Relaxed point defects in LaMoN3 (R3c)

Each is one defect in a periodic cell, named by the atoms that it adds and removes. Nearby atoms may have rearranged, and its site needn't be the most stable one. Unless it was free, the lattice is the bulk crystal's, which may come from another functional.

One N vacancy (La16Mo16N47, net moment 1 μB), relaxed in r2SCAN:
79
Lattice="-11.3869 0 0 17.0804 9.8614 0 -5.6935 -3.2871 -9.3549" pbc="T T T"
Mo -8.595 1.556 -9.202
Mo -2.845 1.645 -9.093
Mo -0.015 6.55 -9.102
Mo 5.661 6.572 -9.067
N -11.657 -1.579 -8.339
N -4.088 0.549 -8.301
N -9.781 0.572 -8.256
N -1.267 1.087 -8.296
N -3.162 3.279 -8.254
N -1.259 5.465 -8.271
N 1.594 5.997 -8.271
N 7.234 6.011 -8.264
N -5.953 -1.692 -8.218
N -6.898 1.029 -8.171
N 2.669 3.245 -8.088
N 4.356 5.68 -8.057
La -8.551 -1.702 -7.997
La -2.858 -1.621 -8.045
La -0.008 3.259 -7.956
La -5.687 3.258 -7.918
Mo -5.832 0.073 -6.897
Mo 2.818 4.681 -6.943
Mo -11.372 -0.048 -6.768
Mo -2.833 4.89 -6.736
N -4.197 -1.285 -5.975
N -10.045 -1.081 -5.97
N 0.305 1.613 -5.974
N 8.817 6.546 -5.952
N -1.505 -0.668 -5.93
N -5.309 1.61 -5.935
N -1.57 3.83 -5.908
N 6.988 4.346 -5.903
N 1.283 4.508 -5.899
N -7.157 -0.613 -5.848
N 4.125 4.092 -5.741
La -8.563 1.613 -5.611
La -2.841 1.608 -5.623
La 5.764 6.543 -5.629
La 11.353 6.635 -5.638
Mo -5.645 3.268 -4.389
Mo -0.002 3.302 -4.396
Mo 8.52 8.202 -4.396
Mo 14.077 8.273 -4.433
N 4.321 7.407 -3.865
N -8.872 -0.027 -3.588
N -6.919 2.168 -3.626
N -1.228 2.169 -3.587
N -4.044 2.663 -3.603
N 1.616 2.735 -3.644
N 1.509 7.106 -3.579
N 7.243 7.118 -3.608
N -3.112 -0.062 -3.491
N -0.329 4.874 -3.524
N 10.051 7.626 -3.541
N 5.568 4.829 -3.387
La -11.452 -0.075 -3.305
La -5.76 -0.002 -3.267
La -2.868 4.915 -3.256
La 2.881 4.96 -3.315
Mo -2.873 1.653 -2.065
Mo 2.815 1.657 -2.093
Mo 5.682 6.534 -2.07
Mo 0.002 6.563 -2.035
N 5.965 8.275 -1.361
N -7.295 0.555 -1.27
N 3.17 3.298 -1.295
N -1.571 0.61 -1.187
N -4.402 1.07 -1.244
N 1.288 1.125 -1.244
N -2.574 3.297 -1.205
N 1.267 5.495 -1.232
N 4.121 6.049 -1.235
N 9.813 5.98 -1.209
N 11.595 8.195 -1.151
N 6.98 5.642 -1.064
La -5.714 3.273 -0.975
La -0.027 3.284 -0.956
La 8.505 8.201 -0.957
La 14.214 8.245 -0.92
